Relaxed structures: P63/mmc NiSb(0001) on R-3m TlErS2(0001)

2 cells of NiSb(0001) on 2 of TlErS2(0001), with [11-20] along [11-20]; the film is strained by +0.8% and +0.8% in the plane and −0.6% along its normal. The learned potential PET-MAD placed the film on the substrate, for up to three pairs of terminations. DFT then relaxed up to 6 Å on each side of the interface, with the rest of the substrate held and the rest of the film rigid, and the same atoms of each slab alone.

The interface (6 Er, 10 Ni, 12 S, 10 Sb and 6 Tl atoms), relaxed in r2SCAN+rVV10:
44
Lattice="-1.9727 3.4168 0 -5.9181 -3.4168 0 0 0 48" pbc="T T F"
Tl -4.038 -0.051 7.194
S -2.01 -1.156 9.056
S -5.894 -1.118 9.121
Er -3.962 -2.284 10.638
Er -1.96 1.149 10.562
S -3.915 0.024 12.128
S -0.033 -0.014 12.108
Tl -5.918 -1.139 14.359
Tl -1.973 -1.139 14.359
S -3.945 -2.278 16.616
S -1.973 1.139 16.616
Er -3.945 0 18.094
Er 0 0 18.094
S -5.918 -1.139 19.573
S -1.973 -1.139 19.573
Tl -3.945 -2.278 21.829
Tl -1.973 1.139 21.829
S -0.036 -0.02 24.062
S -3.917 0.017 24.151
Er -5.94 -1.151 25.507
Er -1.952 -1.126 25.653
S -4.043 -2.334 27.027
S -1.887 1.189 27.102
Tl -3.926 0.013 28.907
Ni -4.417 -2.549 29.273
Ni -1.765 1.26 29.443
Sb -5.891 -1.122 30.794
Sb -1.659 -0.956 30.786
Ni -3.765 -2.172 31.891
Ni -1.82 1.228 32.083
Sb -5.737 -3.311 33.293
Sb -3.812 0.079 33.264
Ni -3.784 -2.183 34.544
Ni -1.812 1.234 34.544
Sb -5.757 -1.044 35.811
Sb -1.812 -1.044 35.811
Ni -3.782 -2.183 37.045
Ni -1.81 1.234 37.045
Sb -5.758 -3.322 38.392
Sb -3.785 0.094 38.392
Ni -3.785 -2.184 39.571
Ni -1.813 1.232 39.571
Sb -5.756 -1.046 40.768
Sb -3.783 2.371 40.768

The slab of R-3m TlErS2(0001) alone (6 Er, 12 S and 6 Tl atoms), relaxed in r2SCAN+rVV10:
24
Lattice="-1.9727 3.4168 0 -5.9181 -3.4168 0 0 0 35.84" pbc="T T F"
Tl -4.038 -0.051 7.016
S -2.01 -1.156 8.878
S -5.894 -1.118 8.943
Er -1.96 1.149 10.384
Er -3.962 -2.284 10.46
S -0.033 -0.014 11.93
S -3.915 0.024 11.95
Tl -5.918 -1.139 14.181
Tl -1.973 -1.139 14.181
S -3.945 -2.278 16.438
S -1.973 1.139 16.438
Er -3.945 0 17.916
Er 0 0 17.916
S -5.918 -1.139 19.395
S -1.973 -1.139 19.395
Tl -3.945 -2.278 21.651
Tl -1.973 1.139 21.651
S -5.893 -3.402 23.901
S -3.972 -0.015 23.881
Er -1.962 -1.132 25.341
Er -5.933 -1.148 25.391
S -1.994 1.127 26.811
S -3.916 -2.261 26.87
Tl -3.855 0.052 28.715

The strained slab of P63/mmc NiSb(0001) alone (10 Ni and 10 Sb atoms), relaxed in r2SCAN+rVV10:
20
Lattice="-1.9727 3.4168 0 -5.9181 -3.4168 0 0 0 25.6" pbc="T T F"
Ni -3.823 -2.204 7.215
Ni -1.851 1.213 7.215
Sb -5.793 -1.063 8.141
Sb -1.847 -1.063 8.141
Ni -3.796 -2.188 9.647
Ni -1.824 1.229 9.647
Sb -5.777 -3.331 10.819
Sb -3.805 0.085 10.819
Ni -3.81 -2.196 12.124
Ni -1.837 1.221 12.124
Sb -5.783 -1.057 13.392
Sb -1.837 -1.057 13.392
Ni -3.808 -2.195 14.625
Ni -1.835 1.222 14.625
Sb -5.783 -3.335 15.972
Sb -3.811 0.082 15.972
Ni -3.811 -2.196 17.151
Ni -1.838 1.22 17.151
Sb -5.781 -1.058 18.349
Sb -1.836 -1.058 18.349

The interface (6 Er, 10 Ni, 12 S, 10 Sb and 6 Tl atoms), relaxed in r2SCAN+rVV10:
44
Lattice="-1.9727 3.4168 0 -5.9181 -3.4168 0 0 0 50.4" pbc="T T F"
Tl -4.038 -0.051 7.54
S -2.01 -1.156 9.402
S -5.894 -1.118 9.468
Er -1.96 1.149 10.908
Er -3.962 -2.284 10.985
S -3.915 0.024 12.475
S -0.033 -0.014 12.454
Tl -5.918 -1.139 14.706
Tl -1.973 -1.139 14.706
S -3.945 -2.278 16.962
S -1.973 1.139 16.962
Er -3.945 0 18.441
Er 0 0 18.441
S -5.918 -1.139 19.919
S -1.973 -1.139 19.919
Tl -3.945 -2.278 22.176
Tl -1.973 1.139 22.176
S -7.85 0.022 24.437
S -3.955 -0.007 24.415
Er -5.913 -1.138 25.936
Er -3.917 2.292 25.882
S -1.971 1.138 27.35
S -5.872 1.163 27.406
Tl -3.812 0.072 29.247
Sb -5.817 -1.091 31.688
Sb -3.8 2.353 31.742
Ni -5.801 1.196 32.947
Ni -1.858 1.195 32.978
Sb -3.85 0.045 34.144
Sb -7.769 0.06 34.138
Ni -5.811 1.191 35.501
Ni -1.86 1.194 35.5
Sb -5.798 -1.08 36.718
Sb -3.826 2.337 36.718
Ni -5.798 1.198 37.986
Ni -1.853 1.198 37.986
Sb -7.773 0.059 39.257
Sb -3.828 0.059 39.257
Ni -5.801 1.197 40.466
Ni -1.856 1.197 40.466
Sb -5.797 -1.081 41.929
Sb -3.824 2.336 41.929
Ni -5.796 1.196 42.859
Ni -1.85 1.196 42.859

The strained slab of P63/mmc NiSb(0001) alone (10 Ni and 10 Sb atoms), relaxed in r2SCAN+rVV10:
20
Lattice="-1.9727 3.4168 0 -5.9181 -3.4168 0 0 0 25.6" pbc="T T F"
Sb -5.759 -1.059 7.163
Sb -3.787 2.358 7.162
Ni -5.777 1.208 8.46
Ni -1.832 1.208 8.46
Sb -7.761 0.063 9.598
Sb -3.816 0.063 9.598
Ni -5.785 1.204 10.997
Ni -1.839 1.204 10.997
Sb -5.778 -1.07 12.206
Sb -3.805 2.347 12.206
Ni -5.778 1.208 13.474
Ni -1.833 1.208 13.474
Sb -7.753 0.069 14.746
Sb -3.807 0.069 14.746
Ni -5.781 1.207 15.955
Ni -1.836 1.207 15.955
Sb -5.777 -1.071 17.417
Sb -3.804 2.346 17.417
Ni -5.775 1.207 18.348
Ni -1.83 1.207 18.348
